Relaxed point defects in Ca2GaGeN (P21/m)

Each is one defect in a periodic cell, named by the atoms that it adds and removes. Nearby atoms may have rearranged, and its site needn't be the most stable one. Unless it was free, the lattice is the bulk crystal's, which may come from another functional.

Ca in place of one N atom (Ca21Ga10Ge10N9, charge +3), loosely relaxed in r2SCAN:
50
Lattice="-4.093 -3.9088 -7.7731 6.6442 -7.8177 0.0076 -2.5512 -7.8177 7.7654" pbc="T T T"
N -3.426 -4.858 -6.403
Ga -1.69 -8.854 -5.69
Ga -1.675 -4.847 -5.711
Ge -0.325 -6.877 -5.506
Ge -0.319 -10.756 -5.328
Ca 2.775 -10.705 -4.796
Ca -3.971 -6.845 -4.756
Ca -0.408 -5.494 -2.997
Ca -0.266 -12.719 -2.897
Ca -0.202 -8.931 -2.849
Ge -3.909 -8.848 -2.358
Ge 3.035 -12.662 -2.318
Ge 2.998 -8.863 -2.338
Ga -2.059 -2.932 -1.992
Ga -2.492 -10.719 -1.915
Ga -2.565 -6.972 -1.832
Ga 4.03 -6.791 -1.796
N -0.805 -14.623 -1.357
N -0.719 -10.799 -1.301
N -0.738 -7.049 -1.291
Ca 1.463 -10.759 -0.38
Ca 1.311 -14.665 -0.276
Ca -5.339 -10.711 -0.232
Ca 1.337 -6.875 -0.196
Ca -1.403 -12.698 0.249
Ca 1.513 -2.946 0.18
Ca -1.425 -16.569 0.296
Ca -1.359 -8.869 0.286
Ca 5.227 -8.639 0.348
Ca -1.403 -5.037 0.286
N 0.708 -12.725 1.242
N 0.667 -16.603 1.326
N 0.728 -8.802 1.299
N 0.662 -4.914 1.35
Ga 2.505 -12.716 1.791
Ga -4.205 -8.772 1.896
Ga 2.498 -8.786 1.918
Ge -2.849 -6.826 2.213
Ge 3.809 -10.759 2.298
Ge -2.881 -10.721 2.461
Ca 0.456 -10.781 2.672
Ca 0.242 -14.629 2.871
Ca 0.203 -6.893 2.913
Ca -3.002 -8.185 4.74
Ca 3.74 -12.577 4.879
Ca -1.562 -10.707 4.992
Ge 0.162 -12.73 5.447
Ge 0.198 -8.713 5.522
Ga 1.483 -10.721 5.862
N 3.289 -14.495 6.512

Ca in place of one Ge atom (Ca21Ga10Ge9N10, charge +2), loosely relaxed in r2SCAN:
50
Lattice="-4.093 -3.9088 -7.7731 6.6442 -7.8177 0.0076 -2.5512 -7.8177 7.7654" pbc="T T T"
N -3.378 -4.745 -6.529
Ga -1.687 -8.695 -5.88
Ge -0.372 -10.683 -5.452
Ge -0.337 -6.683 -5.427
Ca 2.6 -10.768 -4.867
Ca -3.771 -6.721 -4.938
Ca -0.292 -12.737 -2.923
Ca -0.327 -8.917 -2.903
Ca -0.456 -5.346 -2.778
Ge 2.93 -12.717 -2.389
Ge -3.894 -8.866 -2.385
Ga 4.313 -10.695 -2.271
Ge 2.835 -8.765 -2.308
Ga -2.567 -10.817 -1.874
Ga -2.603 -6.969 -1.853
N -0.482 -2.873 -1.846
N -0.753 -14.655 -1.313
N -0.739 -10.845 -1.336
N -0.778 -7.027 -1.273
Ca 1.441 -10.816 -0.404
Ca -5.363 -10.621 -0.273
Ca 1.339 -2.847 -0.347
Ca 1.372 -14.784 -0.215
Ca 1.322 -6.862 -0.243
Ca -1.308 -12.769 0.219
Ca -1.361 -8.893 0.219
Ca 5.22 -8.684 0.23
Ca -1.409 -4.931 0.246
Ca -1.419 -16.537 0.305
N 0.672 -4.816 1.193
N 0.776 -12.767 1.296
N 0.719 -8.878 1.285
N 0.709 -16.653 1.365
Ga 2.592 -12.872 1.802
Ga -4.09 -12.347 1.764
Ga 2.538 -8.783 1.76
Ge 3.895 -10.79 2.269
Ga -4.279 -9.119 2.272
Ge -2.77 -7.045 2.301
Ca 0.849 -10.815 2.796
Ca 0.23 -14.657 2.902
Ca 0.272 -6.888 2.877
Ca -2.115 -10.72 3.776
Ca 3.79 -12.61 4.867
Ca -2.948 -8.288 4.991
Ge 0.23 -8.829 5.25
Ge 0.153 -12.61 5.29
Ga 1.44 -14.523 5.865
Ga 1.542 -10.73 5.868
N 3.235 -14.451 6.517

Ca in place of one Ge atom (Ca21Ga10Ge9N10, charge +4), loosely relaxed in r2SCAN:
50
Lattice="-4.093 -3.9088 -7.7731 6.6442 -7.8177 0.0076 -2.5512 -7.8177 7.7654" pbc="T T T"
N -3.412 -4.776 -6.521
Ga -1.687 -8.71 -5.916
Ga -1.741 -4.719 -5.672
Ge -0.354 -10.682 -5.46
Ge -0.305 -6.727 -5.467
Ca 2.601 -10.698 -4.884
Ca -3.899 -6.867 -4.908
Ca -0.273 -12.736 -2.958
Ca -0.281 -8.915 -2.935
Ca -0.414 -5.383 -2.787
Ge 2.985 -12.724 -2.496
Ge -3.91 -8.875 -2.352
Ge 2.891 -8.781 -2.407
Ga 4.298 -10.718 -2.138
Ga -2.533 -10.808 -1.994
Ga -2.583 -6.992 -1.884
N -0.492 -2.839 -1.818
N -0.764 -14.637 -1.346
N -0.762 -10.839 -1.335
N -0.768 -7.051 -1.298
Ca 1.428 -10.798 -0.421
Ca 1.355 -14.751 -0.276
Ca -5.355 -10.68 -0.265
Ca 1.332 -6.884 -0.263
Ca 1.344 -2.833 -0.308
Ca -1.322 -12.787 0.174
Ca -1.356 -8.866 0.193
Ca 5.208 -8.684 0.248
Ca -1.402 -4.952 0.231
Ca -1.419 -16.533 0.269
N 0.733 -8.864 1.247
N 0.655 -4.824 1.222
N 0.714 -16.638 1.322
N 0.763 -12.755 1.254
Ga 2.567 -12.836 1.775
Ga 2.534 -8.768 1.776
Ga -4.222 -8.955 2.067
Ge 3.876 -10.782 2.233
Ge -2.762 -6.972 2.294
Ca 0.844 -10.797 2.771
Ca 0.276 -6.887 2.847
Ca 0.242 -14.619 2.88
Ca -2.034 -10.715 3.909
Ca 3.783 -12.595 4.856
Ca -2.936 -8.248 4.994
Ge 0.216 -8.816 5.242
Ge 0.154 -12.605 5.279
Ga 1.536 -10.714 5.832
Ga 1.443 -14.508 5.867
N 3.235 -14.439 6.512

Ca in place of one Ge atom (Ca21Ga10Ge9N10, charge +3, atomic moments summing to 0.3 μB), loosely relaxed in r2SCAN:
50
Lattice="-4.093 -3.9088 -7.7731 6.6442 -7.8177 0.0076 -2.5512 -7.8177 7.7654" pbc="T T T"
N -3.397 -4.755 -6.529
Ga -1.689 -8.699 -5.902
Ga -1.673 -4.621 -5.758
Ge -0.36 -10.675 -5.452
Ge -0.314 -6.704 -5.46
Ca 2.598 -10.712 -4.867
Ca -3.858 -6.808 -4.921
Ca -0.279 -12.742 -2.946
Ca -0.302 -8.908 -2.922
Ca -0.432 -5.356 -2.788
Ge 2.943 -12.72 -2.422
Ge -3.897 -8.871 -2.392
Ge 2.865 -8.773 -2.366
Ga 4.306 -10.715 -2.186
Ga -2.542 -10.813 -1.962
Ga -2.594 -6.978 -1.879
N -0.48 -2.855 -1.857
N -0.744 -10.84 -1.358
N -0.763 -14.64 -1.335
N -0.778 -7.036 -1.287
Ca 1.434 -10.806 -0.422
Ca 1.36 -14.77 -0.26
Ca -5.348 -10.664 -0.281
Ca 1.327 -6.879 -0.263
Ca 1.336 -2.83 -0.327
Ca -1.317 -12.756 0.196
Ca -1.355 -8.897 0.201
Ca -1.406 -4.959 0.234
Ca -1.411 -16.537 0.276
Ca 5.211 -8.666 0.251
N 0.659 -4.819 1.213
N 0.718 -16.652 1.329
N 0.774 -12.763 1.26
N 0.734 -8.86 1.255
Ga 2.58 -12.857 1.776
Ga 2.537 -8.771 1.776
Ga -4.226 -9.044 2.119
Ge 3.886 -10.788 2.244
Ge -2.765 -7.011 2.303
Ca 0.832 -10.805 2.766
Ca 0.253 -14.641 2.881
Ca 0.273 -6.89 2.859
Ca -2.083 -10.708 3.809
Ca 3.787 -12.604 4.861
Ca -2.959 -8.279 4.993
Ge 0.221 -8.821 5.242
Ge 0.15 -12.606 5.274
Ga 1.534 -10.72 5.845
Ga 1.442 -14.512 5.854
N 3.235 -14.448 6.512

Ca in place of one Ga atom (Ca21Ga9Ge10N10, charge -1), loosely relaxed in r2SCAN:
50
Lattice="-4.093 -3.9088 -7.7731 6.6442 -7.8177 0.0076 -2.5512 -7.8177 7.7654" pbc="T T T"
N -3.422 -4.852 -6.435
Ga -1.644 -8.78 -5.798
Ga -1.697 -4.868 -5.664
Ge -0.366 -10.758 -5.438
Ge -0.311 -6.827 -5.426
Ca 2.526 -10.772 -4.986
Ca -3.929 -6.844 -4.845
Ca -0.283 -12.709 -2.889
Ca -0.277 -8.787 -2.868
Ca 0.053 -5.071 -2.844
Ca -2.168 -2.958 -2.673
Ge 2.584 -12.828 -2.399
Ge 2.634 -8.668 -2.367
Ge -3.762 -8.791 -2.299
Ga -2.452 -10.737 -1.905
Ga -2.494 -6.749 -1.943
N -0.677 -10.745 -1.288
N -0.711 -6.806 -1.3
N -0.509 -2.943 -1.251
N -0.707 -14.673 -1.241
Ca 1.428 -10.758 -0.318
Ca 1.387 -14.679 -0.243
Ca -5.245 -10.732 -0.204
Ca 1.38 -6.863 -0.227
Ca 1.503 -2.899 -0.176
Ca -1.407 -16.614 0.22
Ca 5.291 -8.93 0.165
Ca -1.34 -4.777 0.197
Ca -1.381 -12.721 0.265
Ca -1.412 -8.772 0.252
N 0.661 -16.658 1.32
N 0.671 -12.713 1.337
N 0.655 -8.791 1.313
N 0.67 -4.867 1.371
Ga 2.463 -12.716 1.928
Ga 2.437 -8.811 1.922
Ga -4.25 -8.811 2.087
Ge 3.763 -10.755 2.353
Ge -2.864 -6.851 2.353
Ge -2.874 -10.754 2.496
Ca 0.209 -14.652 2.909
Ca 0.268 -10.757 2.884
Ca 0.254 -6.804 2.896
Ca 3.856 -12.698 4.891
Ca -2.515 -8.674 4.898
Ge 0.422 -12.731 5.39
Ge 0.386 -8.783 5.381
Ga 1.67 -14.747 5.8
Ga 1.658 -10.758 5.808
N 3.46 -14.701 6.433

Ga in place of one N atom (Ca20Ga11Ge10N9, charge +2), loosely relaxed in r2SCAN:
50
Lattice="-4.093 -3.9088 -7.7731 6.6442 -7.8177 0.0076 -2.5512 -7.8177 7.7654" pbc="T T T"
N -3.429 -4.827 -6.431
Ga -1.699 -8.832 -5.786
Ga -1.691 -4.861 -5.708
Ge -0.359 -6.879 -5.535
Ge -0.359 -10.744 -5.336
Ca 2.793 -10.7 -4.751
Ca -3.947 -6.846 -4.817
Ca -0.353 -5.455 -3.003
Ca -0.257 -12.713 -2.888
Ca -0.284 -8.945 -2.862
Ge -3.894 -8.839 -2.383
Ge 3.082 -12.62 -2.334
Ge 3.015 -8.885 -2.271
Ga -2.552 -6.958 -1.878
Ga -2.572 -10.765 -1.839
Ga -2.009 -2.917 -1.743
N -0.762 -14.62 -1.325
N -0.758 -10.841 -1.32
N -0.739 -7.05 -1.291
Ca 1.417 -10.77 -0.315
Ca 1.345 -14.66 -0.231
Ca -5.341 -10.7 -0.215
Ca 1.338 -6.902 -0.217
Ca 1.383 -2.903 -0.018
Ca -1.407 -16.553 0.317
Ca -1.407 -12.709 0.276
Ca -1.393 -8.869 0.298
Ca -1.44 -5.075 0.313
Ca 5.179 -8.589 0.398
N 0.701 -12.712 1.271
N 0.696 -8.813 1.3
N 0.638 -4.907 1.316
N 0.689 -16.607 1.359
Ga 2.478 -12.7 1.88
Ga 2.46 -8.798 1.946
Ga -4.193 -8.79 1.994
Ge 3.797 -10.746 2.328
Ge -2.864 -6.825 2.28
Ge -2.832 -10.746 2.477
Ca 0.361 -10.766 2.785
Ca 0.24 -14.642 2.902
Ca 0.217 -6.876 2.92
Ca -2.94 -8.251 4.818
Ca 3.759 -12.581 4.891
Ga -1.736 -10.762 4.926
Ge 0.16 -12.649 5.312
Ge 0.111 -8.812 5.458
Ga 1.518 -10.716 5.906
Ga 1.47 -14.579 5.954
N 3.278 -14.453 6.534

Ga in place of one N atom (Ca20Ga11Ge10N9, charge +4), loosely relaxed in r2SCAN:
50
Lattice="-4.093 -3.9088 -7.7731 6.6442 -7.8177 0.0076 -2.5512 -7.8177 7.7654" pbc="T T T"
N -3.435 -4.816 -6.429
Ga -1.708 -8.844 -5.741
Ga -1.737 -4.868 -5.601
Ge -0.355 -6.88 -5.492
Ge -0.38 -10.762 -5.321
Ca 2.707 -10.711 -4.813
Ca -3.97 -6.893 -4.822
Ca -0.315 -5.505 -2.984
Ca -0.196 -12.727 -2.888
Ca -0.197 -8.957 -2.869
Ge 3.132 -12.698 -2.339
Ge -3.942 -8.85 -2.346
Ge 3.066 -8.905 -2.311
Ga -1.936 -2.943 -2.199
Ga -2.537 -10.727 -1.975
Ga -2.504 -7.017 -1.885
Ga 3.966 -6.754 -1.827
N -0.741 -14.583 -1.323
N -0.803 -10.876 -1.308
N -0.699 -7.104 -1.305
Ca 1.432 -10.787 -0.303
Ca 1.359 -14.672 -0.208
Ca -5.376 -10.683 -0.209
Ca 1.333 -6.904 -0.164
Ca 1.511 -2.897 0.064
Ca -1.43 -16.539 0.327
Ca -1.397 -12.704 0.298
Ca -1.4 -8.888 0.302
Ca -1.433 -5.055 0.277
Ca 5.169 -8.619 0.37
N 0.694 -12.708 1.293
N 0.691 -8.84 1.308
N 0.64 -4.892 1.317
N 0.685 -16.627 1.37
Ga 2.483 -12.694 1.867
Ga 2.452 -8.819 1.956
Ga -4.226 -8.773 2.061
Ge -2.865 -6.82 2.234
Ge 3.815 -10.75 2.305
Ge -2.875 -10.741 2.646
Ca 0.349 -10.774 2.798
Ca 0.228 -14.613 2.89
Ca 0.187 -6.89 2.892
Ca -2.922 -8.137 4.785
Ca 3.745 -12.533 4.882
Ga -1.766 -10.72 4.991
Ge 0.143 -12.545 5.441
Ge 0.042 -8.837 5.469
Ga 1.557 -10.65 5.906
N 3.217 -14.41 6.508

Ga in place of one N atom (Ca20Ga11Ge10N9, charge -2), relaxed in r2SCAN:
50
Lattice="-4.093 -3.9088 -7.7731 6.6442 -7.8177 0.0076 -2.5512 -7.8177 7.7654" pbc="T T T"
N -3.411 -4.787 -6.353
Ga -1.606 -4.839 -5.814
Ga -1.621 -8.864 -5.665
Ge -0.301 -6.863 -5.439
Ge -0.256 -10.775 -5.329
Ca -3.854 -6.796 -4.913
Ca 2.857 -10.699 -4.822
Ca -0.22 -5.197 -2.999
Ca -0.227 -12.707 -2.869
Ca -0.256 -8.844 -2.842
Ge 2.747 -12.767 -2.353
Ge -3.819 -8.833 -2.359
Ge 2.729 -8.707 -2.389
Ga 4.008 -10.737 -1.951
Ga -2.462 -10.773 -1.931
Ga -2.526 -6.868 -1.918
Ga -0.418 -2.918 -1.355
N -0.705 -14.658 -1.32
N -0.681 -10.765 -1.278
N -0.733 -6.948 -1.301
Ca -5.287 -10.817 -0.257
Ca 1.371 -14.643 -0.241
Ca 1.405 -10.743 -0.199
Ca 1.361 -6.821 -0.209
Ca 1.824 -3.028 -0.028
Ca -1.381 -16.603 0.236
Ca -1.398 -12.702 0.249
Ca -1.383 -8.82 0.26
Ca -1.409 -4.999 0.345
Ca 5.227 -8.671 0.373
N 0.657 -16.589 1.299
N 0.665 -12.698 1.315
N 0.677 -8.79 1.354
N 0.73 -4.964 1.389
Ga -4.166 -8.797 1.817
Ga 2.427 -12.689 1.992
Ga 2.442 -8.792 2.039
Ge -2.841 -10.714 2.313
Ge -2.875 -6.829 2.292
Ge 3.76 -10.751 2.388
Ca 0.249 -14.674 2.892
Ca 0.186 -10.736 2.923
Ca 0.233 -6.857 2.943
Ca -2.821 -8.514 4.713
Ca 3.858 -12.67 4.88
Ge 0.263 -12.686 5.333
Ge 0.28 -8.792 5.381
Ga 1.568 -14.62 5.844
Ga 1.632 -10.742 5.752
N 3.368 -14.558 6.428

Ga in place of one N atom (Ca20Ga11Ge10N9, charge +3, atomic moments summing to 0.5 μB), loosely relaxed in r2SCAN:
50
Lattice="-4.093 -3.9088 -7.7731 6.6442 -7.8177 0.0076 -2.5512 -7.8177 7.7654" pbc="T T T"
N -3.431 -4.827 -6.43
Ga -1.698 -8.835 -5.764
Ga -1.71 -4.864 -5.659
Ge -0.351 -6.876 -5.513
Ge -0.365 -10.753 -5.336
Ca 2.746 -10.705 -4.788
Ca -3.954 -6.868 -4.819
Ca -0.337 -5.47 -2.989
Ca -0.237 -12.722 -2.885
Ca -0.252 -8.952 -2.864
Ge -3.915 -8.845 -2.362
Ge 3.09 -12.667 -2.338
Ge 3.024 -8.882 -2.294
Ga -2.013 -2.926 -1.982
Ga -2.561 -10.754 -1.894
Ga -2.531 -6.986 -1.876
Ga 4.002 -6.756 -1.818
N -0.758 -14.606 -1.322
N -0.779 -10.855 -1.314
N -0.724 -7.069 -1.295
Ca 1.424 -10.778 -0.311
Ca 1.345 -14.665 -0.219
Ca -5.356 -10.694 -0.214
Ca 1.336 -6.898 -0.194
Ca 1.465 -2.903 0.026
Ca -1.415 -16.552 0.324
Ca -1.401 -12.706 0.287
Ca -1.393 -8.875 0.304
Ca -1.43 -5.061 0.292
Ca 5.178 -8.607 0.379
N 0.698 -12.707 1.284
N 0.697 -8.825 1.303
N 0.646 -4.896 1.313
N 0.689 -16.618 1.367
Ga 2.482 -12.694 1.87
Ga 2.46 -8.807 1.946
Ga -4.207 -8.782 2.029
Ge 3.812 -10.747 2.312
Ge -2.862 -6.82 2.254
Ge -2.85 -10.744 2.566
Ca 0.358 -10.768 2.795
Ca 0.236 -14.624 2.901
Ca 0.208 -6.882 2.905
Ca -2.926 -8.2 4.798
Ca 3.755 -12.557 4.887
Ga -1.752 -10.739 4.966
Ge 0.144 -12.61 5.38
Ge 0.087 -8.825 5.461
Ga 1.529 -10.697 5.91
N 3.257 -14.442 6.519

Ga in place of one N atom (Ca20Ga11Ge10N9, charge +1, atomic moments summing to 0.4 μB), loosely relaxed in r2SCAN:
50
Lattice="-4.093 -3.9088 -7.7731 6.6442 -7.8177 0.0076 -2.5512 -7.8177 7.7654" pbc="T T T"
N -3.432 -4.831 -6.437
Ga -1.695 -8.826 -5.784
Ga -1.682 -4.859 -5.731
Ge -0.351 -6.875 -5.53
Ge -0.348 -10.741 -5.326
Ca -3.933 -6.832 -4.809
Ca 2.82 -10.709 -4.742
Ca -0.375 -5.424 -2.996
Ca -0.264 -12.711 -2.878
Ca -0.29 -8.934 -2.859
Ge -3.894 -8.836 -2.391
Ge 3.096 -12.618 -2.322
Ge 3.025 -8.88 -2.309
Ga -2.575 -10.763 -1.814
Ga -2.565 -6.95 -1.84
Ga 4.005 -6.762 -1.773
Ga -1.996 -2.905 -1.641
N -0.767 -14.624 -1.323
N -0.746 -10.83 -1.324
N -0.736 -7.043 -1.293
Ca 1.433 -10.771 -0.319
Ca 1.338 -14.663 -0.236
Ca -5.341 -10.709 -0.227
Ca 1.338 -6.89 -0.22
Ca 1.352 -2.907 -0.042
Ca -1.414 -16.556 0.306
Ca -1.407 -12.711 0.271
Ca -1.39 -8.864 0.295
Ca -1.451 -5.073 0.331
Ca 5.172 -8.587 0.414
N 0.688 -16.613 1.345
N 0.7 -12.719 1.266
N 0.704 -8.804 1.293
N 0.639 -4.902 1.323
Ga 2.473 -12.708 1.888
Ga -4.19 -8.804 1.977
Ga 2.461 -8.794 1.957
Ge 3.784 -10.752 2.35
Ge -2.868 -6.833 2.297
Ge -2.8 -10.753 2.391
Ca 0.358 -10.766 2.773
Ca 0.244 -14.654 2.906
Ca 0.213 -6.875 2.92
Ca -2.972 -8.286 4.819
Ca 3.754 -12.597 4.899
Ga -1.705 -10.75 4.862
Ge 0.133 -12.65 5.339
Ge 0.115 -8.805 5.432
Ga 1.514 -10.719 5.881
N 3.284 -14.467 6.526

Ga in place of one N atom (Ca20Ga11Ge10N9, charge -1, atomic moments summing to 0.5 μB), relaxed in r2SCAN:
50
Lattice="-4.093 -3.9088 -7.7731 6.6442 -7.8177 0.0076 -2.5512 -7.8177 7.7654" pbc="T T T"
N -3.402 -4.787 -6.367
Ga -1.618 -4.834 -5.785
Ga -1.633 -8.866 -5.665
Ge -0.298 -6.866 -5.461
Ge -0.276 -10.777 -5.316
Ca -3.882 -6.796 -4.919
Ca 2.822 -10.701 -4.832
Ca -0.186 -5.187 -3.016
Ca -0.229 -12.707 -2.866
Ca -0.25 -8.84 -2.836
Ge 2.75 -12.774 -2.372
Ge -3.803 -8.815 -2.366
Ge 2.731 -8.703 -2.376
Ga 3.97 -10.736 -1.966
Ga -2.464 -10.758 -1.914
Ga -2.505 -6.854 -1.922
Ga -0.47 -2.924 -1.36
N -0.699 -14.664 -1.318
N -0.681 -10.756 -1.279
N -0.714 -6.922 -1.3
Ca -5.285 -10.791 -0.256
Ca 1.375 -14.64 -0.245
Ca 1.394 -10.743 -0.196
Ca 1.369 -6.836 -0.209
Ca 1.815 -3.024 -0.036
Ca -1.38 -16.609 0.228
Ca -1.392 -12.703 0.242
Ca -1.385 -8.813 0.265
Ca 5.227 -8.661 0.377
Ca -1.41 -5.001 0.355
N 0.665 -16.594 1.295
N 0.659 -12.695 1.321
N 0.672 -8.792 1.36
N 0.725 -4.964 1.382
Ga -4.186 -8.797 1.869
Ga 2.426 -12.683 1.966
Ga 2.431 -8.8 2.044
Ge -2.843 -10.717 2.344
Ge -2.887 -6.823 2.285
Ge 3.761 -10.752 2.382
Ca 0.235 -14.666 2.891
Ca 0.176 -10.747 2.932
Ca 0.217 -6.862 2.941
Ca -2.779 -8.539 4.702
Ca 3.859 -12.669 4.876
Ge 0.297 -12.704 5.343
Ge 0.309 -8.785 5.396
Ga 1.643 -10.748 5.748
Ga 1.601 -14.639 5.823
N 3.392 -14.592 6.431

Ga in place of one Ca atom (Ca19Ga11Ge10N10, charge +1), loosely relaxed in r2SCAN:
50
Lattice="-4.093 -3.9088 -7.7731 6.6442 -7.8177 0.0076 -2.5512 -7.8177 7.7654" pbc="T T T"
N -3.381 -4.88 -6.452
Ga -1.594 -8.785 -5.85
Ga -1.619 -4.877 -5.785
Ge -0.4 -10.81 -5.437
Ge -0.268 -6.835 -5.403
Ca 2.771 -10.745 -4.869
Ca -3.81 -6.821 -4.854
Ca -0.192 -12.707 -2.888
Ca -0.187 -8.805 -2.869
Ca -0.233 -4.873 -2.884
Ge 2.874 -8.795 -2.381
Ge 2.85 -12.68 -2.337
Ge -3.731 -8.789 -2.32
Ga -2.452 -10.757 -1.887
Ga 4.149 -10.742 -1.883
Ga -2.439 -6.805 -1.947
N -0.692 -14.66 -1.284
N -0.632 -10.753 -1.276
N -0.669 -6.845 -1.286
N -0.693 -2.922 -1.295
Ca 1.408 -14.626 -0.279
Ca 1.424 -6.888 -0.281
Ca -5.257 -10.752 -0.243
Ca 1.395 -2.92 -0.243
Ga 0.787 -10.79 -0.023
Ca -1.376 -16.624 0.236
Ca -1.464 -12.8 0.236
Ca -1.449 -8.727 0.246
Ca -1.344 -4.876 0.247
Ca 5.291 -8.795 0.258
N 0.729 -12.425 1.107
N 0.757 -9.136 1.064
N 0.678 -16.587 1.324
N 0.704 -4.889 1.343
Ga 2.515 -12.569 1.824
Ga 2.506 -8.944 1.832
Ga -4.187 -8.793 1.943
Ge -2.834 -10.736 2.349
Ge -2.918 -6.79 2.298
Ge 3.913 -10.756 2.458
Ca 0.269 -14.714 2.931
Ca 0.225 -10.757 2.945
Ca 0.277 -6.711 2.963
Ca 3.87 -12.732 4.87
Ca -2.795 -8.803 4.872
Ge 0.316 -12.714 5.371
Ge 0.347 -8.788 5.381
Ga 1.645 -14.669 5.817
Ga 1.65 -10.773 5.786
N 3.42 -14.659 6.455

Ga in place of one Ca atom (Ca19Ga11Ge10N10, charge -1), relaxed in r2SCAN:
50
Lattice="-4.093 -3.9088 -7.7731 6.6442 -7.8177 0.0076 -2.5512 -7.8177 7.7654" pbc="T T T"
N -3.341 -5.099 -6.64
Ga -1.627 -8.784 -5.829
Ga -1.674 -4.884 -5.811
Ge -0.305 -10.748 -5.446
Ge -0.29 -6.837 -5.399
Ca -3.849 -6.852 -4.93
Ga 2.668 -10.748 -4.682
Ca -0.215 -12.694 -2.924
Ca -0.216 -8.813 -2.922
Ca -0.223 -4.892 -2.936
Ge 2.856 -12.714 -2.403
Ge -3.776 -8.803 -2.392
Ge 2.859 -8.787 -2.359
Ga 4.178 -10.758 -1.983
Ga -2.457 -6.842 -1.967
Ga -2.473 -10.751 -1.937
N -0.679 -14.633 -1.354
N -0.68 -2.966 -1.388
N -0.677 -10.754 -1.338
N -0.672 -6.842 -1.342
Ca 1.417 -14.62 -0.299
Ca 1.394 -10.745 -0.268
Ca 1.391 -6.843 -0.264
Ca 1.407 -2.966 -0.31
Ca -5.302 -10.747 -0.107
Ca -1.371 -12.707 0.225
Ca -1.388 -8.784 0.226
Ca -1.373 -4.91 0.214
Ca -1.345 -16.603 0.275
Ca 5.283 -8.796 0.266
N 0.762 -16.4 1.166
N 0.702 -12.672 1.3
N 0.688 -8.803 1.28
N 0.692 -4.909 1.285
Ga 2.482 -12.696 1.939
Ga 2.464 -8.793 1.93
Ga -4.198 -8.78 1.96
Ge -2.857 -10.745 2.279
Ge 3.805 -10.744 2.335
Ge -2.824 -6.827 2.374
Ca 0.252 -14.64 2.853
Ca 0.235 -10.738 2.862
Ca 0.241 -6.833 2.877
Ca 3.872 -12.724 4.893
Ca -2.77 -8.794 4.876
Ge 0.336 -12.708 5.352
Ge 0.316 -8.788 5.37
Ga 1.635 -14.667 5.844
Ga 1.642 -10.745 5.787
N 3.418 -14.653 6.472

Ge in place of one Ga atom (Ca40Ga19Ge21N20, charge +1), relaxed in r2SCAN:
100
Lattice="-9.1954 -3.9088 7.7578 -10.7373 -3.9088 -7.7807 2.5512 -11.7265 -7.7654" pbc="T T T"
Ca -7.938 -14.656 -12.688
Ca -10.997 -16.61 -10.682
Ca -11 -12.719 -10.679
Ca -4.319 -12.678 -10.69
Ge -7.882 -12.704 -10.118
Ge -1.254 -12.699 -10.112
Ge -7.902 -8.809 -10.131
Ga -13.212 -14.666 -9.71
Ge -6.585 -14.658 -9.707
Ga -6.547 -10.737 -9.706
N -11.426 -14.665 -9.099
N -11.423 -10.752 -9.106
N -4.772 -10.755 -9.095
Ca -15.996 -18.566 -8.058
Ca -9.369 -14.657 -8
Ca -9.364 -10.736 -8.016
Ca -2.7 -10.743 -8.021
Ca -9.356 -6.839 -8.042
Ca -12.118 -16.624 -7.529
Ca -12.116 -12.704 -7.531
Ca -5.472 -12.682 -7.503
Ca -12.117 -8.795 -7.536
Ca -5.461 -8.796 -7.519
N -16.684 -16.614 -6.464
N -10.04 -16.613 -6.463
N -10.039 -12.703 -6.464
N -3.397 -12.71 -6.463
N -10.038 -8.795 -6.462
N -3.39 -8.792 -6.453
N -10.042 -4.888 -6.459
Ga -14.898 -16.615 -5.862
Ga -14.896 -12.701 -5.855
Ga -8.257 -4.888 -5.856
Ga -8.258 -12.704 -5.844
Ga -1.613 -12.706 -5.844
Ga -8.255 -8.797 -5.848
Ga -1.607 -8.793 -5.842
Ge -13.576 -14.661 -5.434
Ge -6.926 -14.66 -5.437
Ge -6.927 -10.75 -5.435
Ge -0.286 -10.753 -5.427
Ge -13.579 -10.747 -5.438
Ge -13.571 -6.84 -5.438
Ge -6.932 -6.844 -5.43
Ca -10.486 -14.655 -4.874
Ca -17.129 -14.642 -4.918
Ca -10.495 -10.749 -4.884
Ca -3.833 -10.743 -4.874
Ca -10.489 -6.852 -4.912
Ca -3.833 -6.84 -4.873
Ca -13.518 -12.697 -2.913
Ca -6.886 -12.71 -2.909
Ca -13.534 -8.798 -2.913
Ca -6.871 -8.806 -2.912
Ca -6.869 -4.92 -2.922
Ca -0.245 -4.891 -2.903
Ge -10.44 -12.694 -2.362
Ge -17.086 -8.805 -2.364
Ge -10.453 -8.785 -2.365
Ge -3.796 -8.798 -2.353
Ge -10.43 -4.885 -2.355
Ge -3.804 -12.709 -2.349
Ge -3.803 -4.884 -2.342
Ga -15.759 -10.764 -1.952
Ga -9.118 -14.654 -1.942
Ga -9.115 -10.74 -1.948
Ga -9.099 -6.858 -1.942
Ga -15.759 -6.848 -1.949
Ga -2.472 -6.842 -1.933
Ga -2.476 -2.929 -1.935
N -7.336 -14.659 -1.333
N -13.979 -10.757 -1.335
N -7.333 -10.743 -1.337
N -13.974 -6.84 -1.337
N -7.324 -6.839 -1.331
N -7.386 -2.932 -1.345
N -0.691 -2.931 -1.328
Ca -11.902 -10.749 -0.266
Ca -5.26 -10.748 -0.266
Ca -5.251 -6.839 -0.256
Ca -5.271 -2.929 -0.257
Ca -11.915 -6.856 -0.246
Ca -8.019 -12.698 0.238
Ca -14.663 -8.802 0.234
Ca -8.014 -8.802 0.244
Ca -1.379 -0.98 0.245
Ca -8.024 -4.911 0.259
N -12.587 -8.799 1.306
N -5.943 -8.796 1.315
N -5.949 -4.876 1.305
Ga -10.803 -8.799 1.92
Ga -10.81 -4.885 1.919
Ga -4.166 -4.879 1.927
Ge -9.475 -10.752 2.336
Ge -16.129 -6.846 2.336
Ge -9.479 -6.84 2.327
Ca -13.041 -6.841 2.885
Ca -6.394 -6.837 2.889
Ca -6.394 -2.928 2.895
Ca -9.438 -4.889 4.856
